Relaxed structures from a DFT study of gaseous Te(OH)2; name: dihydroxotellurium

They can include metastable forms and fragments. An ion may have rearranged or come apart. Learned potentials proposed many of the starting structures.

The neutral form of Te(OH)2 (2 H, 2 O and 1 Te atoms, singlet), relaxed in ωB97X-D3(BJ):
5
pbc="F F F"
Te 0.047 0.974 -0.59
O 1.379 0.088 0.516
H 1.82 -0.597 0.004
O -1.391 -0.317 -0.378
H -1.856 -0.149 0.448

The cation of Te(OH)2 (2 H, 2 O and 1 Te atoms, charge +1, doublet), relaxed in ωB97X-D3(BJ):
5
pbc="F F F"
Te -0.082 1.17 -0.049
O 1.58 0.324 -0.03
H 1.566 -0.644 0.065
O -1.05 -0.443 -0.049
H -2.014 -0.407 0.062

The anion of Te(OH)2 (2 H, 2 O and 1 Te atoms, charge -1, doublet), relaxed in ωB97X-D3(BJ):
5
pbc="F F F"
Te 0.001 0.179 -0.202
O 2.032 0.472 0.451
H 2.549 -0.197 -0.006
O -2.033 -0.496 -0.425
H -2.549 0.042 0.182
